Relaxed structures from a DFT study of B on C's site next to interstitial O in SiC (P63mc); 4H polytype, on the hexagonal site of C

They can include metastable forms, forms that only their symmetry keeps from distorting, and reference structures, such as a clean host or a free molecule. Many lattices were held, and may come from another functional. Learned potentials proposed many of the starting structures, and made any amorphous part.

A supercell with the defect (1 B, 79 C, 1 O and 80 Si atoms, net moment 1 μB), relaxed in HSE06:
161
Lattice="-6.1558 10.6622 0 7.6948 -2.6655 -10.0772 -12.3116 -5.3311 0" pbc="T T T"
Si 1.543 -2.559 -10.056
Si -1.519 2.64 -10.075
Si 0.019 5.325 -10.074
Si -0.139 -5.43 -9.95
Si -2.94 5.236 -9.946
C -6.163 -5.335 -8.193
C -3.091 -5.338 -8.186
C -7.694 -2.667 -8.2
C -4.615 -2.669 -8.201
C -1.532 -2.671 -8.195
C 1.541 -2.659 -8.153
C 4.612 -2.67 -8.187
C -9.238 -0.004 -8.198
C -6.154 0.007 -8.203
C -3.069 0 -8.199
C 0.005 -0.004 -8.187
C 3.077 -0.001 -8.19
C -10.78 2.662 -8.186
C -7.716 2.662 -8.199
C -4.608 2.671 -8.201
C -1.527 2.656 -8.179
C 1.54 2.662 -8.19
C 0.007 5.324 -8.178
C -6.207 5.289 -8.081
C -3.026 5.293 -8.078
Si -4.628 -6.223 -7.557
Si -6.156 -3.557 -7.576
Si -3.076 -3.56 -7.572
Si -7.699 -0.888 -7.586
Si -4.61 -0.888 -7.587
Si -1.536 -0.893 -7.563
Si 4.613 -0.892 -7.559
Si -9.242 1.769 -7.562
Si -6.161 1.8 -7.599
Si -3.074 1.775 -7.562
Si 0.005 1.768 -7.553
Si 3.076 1.775 -7.569
Si 1.544 4.438 -7.557
Si -0.003 7.102 -7.555
Si -0.007 -3.567 -7.545
Si 1.54 -0.879 -7.539
Si -7.733 4.422 -7.51
Si -4.616 4.432 -7.531
Si -1.506 4.418 -7.501
Si -3.07 7.096 -7.541
C -7.698 -6.218 -5.661
C -9.242 -3.557 -5.678
C -6.157 -3.553 -5.681
C -3.072 -3.555 -5.678
C -10.769 -0.891 -5.661
C -7.698 -0.881 -5.7
C -4.615 -0.88 -5.701
C -1.54 -0.888 -5.666
C -12.315 1.775 -5.658
C -9.239 1.776 -5.664
C -6.16 1.834 -5.729
C -3.079 1.781 -5.664
C 0.001 1.773 -5.658
C -10.782 4.444 -5.66
C -6.158 7.112 -5.652
C 1.538 -0.883 -5.649
C -7.722 4.443 -5.631
C -1.519 4.431 -5.621
C -4.615 4.451 -5.644
C -3.076 7.112 -5.649
Si -6.155 0.068 -5.17
Si -7.709 -2.666 -5.088
Si -4.604 -2.664 -5.089
Si -9.234 -5.328 -5.036
Si -6.16 -5.326 -5.04
Si -1.539 -2.662 -5.038
Si -12.301 0 -5.025
Si -9.231 0 -5.047
Si -3.08 0.003 -5.05
Si -0.002 0 -5.035
Si -13.85 2.669 -5.034
Si -10.776 2.667 -5.039
Si -7.703 2.674 -5.043
Si -4.618 2.679 -5.049
Si -1.535 2.658 -5.026
Si 1.538 2.666 -5.04
Si -9.247 5.336 -5.029
Si -6.164 5.333 -5.035
Si -3.07 5.333 -5.031
Si -4.617 7.999 -5.034
C -6.155 0.119 -3.347
C -10.768 -2.665 -3.15
C -7.696 -2.656 -3.191
C -4.619 -2.654 -3.191
C -9.228 0.001 -3.153
C -3.083 0.001 -3.155
C -7.699 2.684 -3.157
C -4.615 2.684 -3.16
C -9.232 -5.322 -3.149
C -12.303 0.003 -3.14
C -0.005 -0.001 -3.147
C -13.848 2.671 -3.147
C -10.771 2.67 -3.149
C -1.539 2.66 -3.141
C -12.313 5.341 -3.145
C -9.244 5.348 -3.145
C -6.159 5.339 -3.147
C -3.073 5.338 -3.144
C -7.703 8.001 -3.148
C -4.619 8.001 -3.147
Si -6.157 -1.669 -2.891
Si -7.686 0.908 -2.556
Si -4.623 0.909 -2.558
Si -10.776 -4.442 -2.521
Si -7.691 -4.431 -2.515
Si -12.31 -1.778 -2.519
Si -9.228 -1.774 -2.518
Si -3.086 -1.772 -2.516
Si -13.845 0.894 -2.519
Si -10.765 0.892 -2.518
Si -1.543 0.886 -2.515
Si -15.389 3.558 -2.521
Si -12.309 3.56 -2.519
Si -9.234 3.566 -2.523
Si -6.155 3.564 -2.524
Si -3.075 3.561 -2.523
Si -10.779 6.237 -2.513
Si -7.697 6.226 -2.517
Si -4.616 6.223 -2.52
Si -6.159 8.886 -2.518
O -6.153 -1.139 -1.352
C -10.786 -4.449 -0.628
C -12.325 -1.782 -0.625
C -9.264 -1.791 -0.619
C -13.845 0.889 -0.627
C -10.764 0.884 -0.625
C -7.695 0.907 -0.64
C -4.608 0.915 -0.639
C -1.547 0.882 -0.622
C -15.397 3.535 -0.628
C -9.224 3.543 -0.627
C -12.305 3.552 -0.626
C -6.153 3.555 -0.626
C -3.076 3.559 -0.628
C -13.885 6.17 -0.62
C -10.737 6.176 -0.619
C -7.688 6.216 -0.621
C -4.616 6.213 -0.626
C -9.205 8.876 -0.617
C -6.148 8.881 -0.623
B -6.156 -1.972 -0.224
Si -10.797 -2.674 -0.002
Si -12.309 -0.005 -0.011
Si -9.224 -0.009 -0.008
Si -3.087 -0.008 -0.002
Si -13.848 2.665 -0.012
Si -10.766 2.662 -0.009
Si -7.694 2.67 -0.003
Si -4.61 2.678 -0.005
Si -1.548 2.66 -0.006
Si -15.418 5.302 -0.009
Si -12.307 5.331 -0.008
Si -6.153 5.328 -0.003
Si -3.074 5.332 -0.011
Si -4.619 7.986 -0.008
Si -6.165 10.656 -0.001
